Relaxed surfaces of Pd4Cu5Al (P-1)

Miller indices refer to the conventional cell with roughly a = 4.4 Å, b = 5.3 Å, c = 6.2 Å, alpha = 75.8°, beta = 73.8°, gamma = 80.5°. A slab's termination, or an adsorbate's site, needn't be the most stable one. Unless it was free, the lattice is the bulk crystal's, which may come from another functional.

A (100) slab (2 Al, 10 Cu and 8 Pd atoms), relaxed in r2SCAN with the first 11 atoms held:
20
Lattice="5.2382 0 0 1.5054 5.9779 0 0 0 21.911" pbc="T T F"
Cu 1.08 1.577 6.131
Pd 3.758 1.592 6.074
Cu 6.438 5.433 6.777
Pd 3.786 5.436 6.896
Cu 4.97 3.269 7.523
Pd 2.289 3.234 7.679
Cu 0.717 1.081 8.463
Al 3.336 1.081 8.463
Pd 5.928 4.943 9.234
Cu 3.282 4.916 9.352
Pd 4.434 2.689 10.059
Cu 1.781 2.725 10.161
Cu 0.382 0.52 10.896
Pd 2.965 0.53 10.984
Pd 2.934 4.262 11.928
Cu 5.563 4.283 11.889
Al 4.103 2.189 12.546
Cu 1.462 2.149 12.56
Pd 5.167 0.162 13.347
Cu 2.578 0.072 13.407

A (100) slab with CO added as an adsorbate (2 Al, 1 C, 10 Cu, 1 O and 8 Pd atoms), relaxed in r2SCAN with the first 11 atoms held:
22
Lattice="5.2382 0 0 1.5054 5.9779 0 0 0 21.911" pbc="T T F"
Cu 2.547 0.071 5.972
Pd 5.143 0.173 6.049
Cu 1.451 2.165 6.818
Al 4.098 2.213 6.85
Pd 2.918 4.273 7.483
Cu 5.549 4.292 7.519
Pd 2.956 0.553 8.375
Cu 0.376 0.544 8.491
Cu 1.775 2.698 9.235
Pd 4.434 2.689 9.352
Cu 3.282 4.916 10.059
Pd 5.927 4.922 10.133
Al 3.281 1.043 10.893
Cu 0.689 1.057 10.912
Pd 2.308 3.219 11.702
Cu 4.972 3.232 11.858
Pd 3.763 5.368 12.616
Cu 6.406 5.355 12.658
Cu 1.074 1.587 13.239
Pd 3.74 1.552 13.326
C 5.059 5.689 14.235
O 5.072 5.301 15.333

A (100) slab with CO added as an adsorbate (2 Al, 1 C, 10 Cu, 1 O and 8 Pd atoms), relaxed in r2SCAN with the first 11 atoms held:
22
Lattice="5.2382 0 0 1.5054 5.9779 0 0 0 21.911" pbc="T T F"
Cu 2.547 0.071 5.972
Pd 5.143 0.173 6.049
Cu 1.451 2.165 6.818
Al 4.098 2.213 6.85
Pd 2.918 4.273 7.483
Cu 5.549 4.292 7.519
Pd 2.956 0.553 8.375
Cu 0.376 0.544 8.491
Cu 1.775 2.698 9.235
Pd 4.434 2.689 9.352
Cu 3.282 4.916 10.059
Pd 5.927 4.92 10.131
Cu 0.695 1.098 10.912
Al 3.318 1.08 10.912
Pd 2.244 3.208 11.738
Cu 4.888 3.306 11.868
Pd 3.714 5.516 12.49
Cu 6.344 5.455 12.583
Cu 0.974 1.624 13.334
Pd 3.659 1.65 13.492
C 5.099 1.89 14.879
O 5.088 2.086 16.017

A (100) slab with CO added as an adsorbate (2 Al, 1 C, 10 Cu, 1 O and 8 Pd atoms), relaxed in r2SCAN with the first 11 atoms held:
22
Lattice="5.2382 0 0 1.5054 5.9779 0 0 0 21.911" pbc="T T F"
Cu 1.08 1.577 6.131
Pd 3.758 1.592 6.074
Cu 6.438 5.433 6.777
Pd 3.786 5.436 6.896
Cu 4.97 3.269 7.523
Pd 2.289 3.234 7.679
Cu 0.717 1.081 8.463
Al 3.336 1.081 8.463
Pd 5.928 4.943 9.234
Cu 3.282 4.916 9.352
Pd 4.434 2.689 10.059
Cu 1.781 2.726 10.148
Cu 0.349 0.515 10.933
Pd 2.949 0.536 10.992
Pd 2.927 4.272 11.917
Cu 5.558 4.287 11.868
Cu 1.45 2.157 12.533
Al 4.093 2.201 12.529
Cu 2.574 0.069 13.415
Pd 5.175 0.144 13.435
C 4.921 0.083 15.33
O 4.817 0.118 16.465
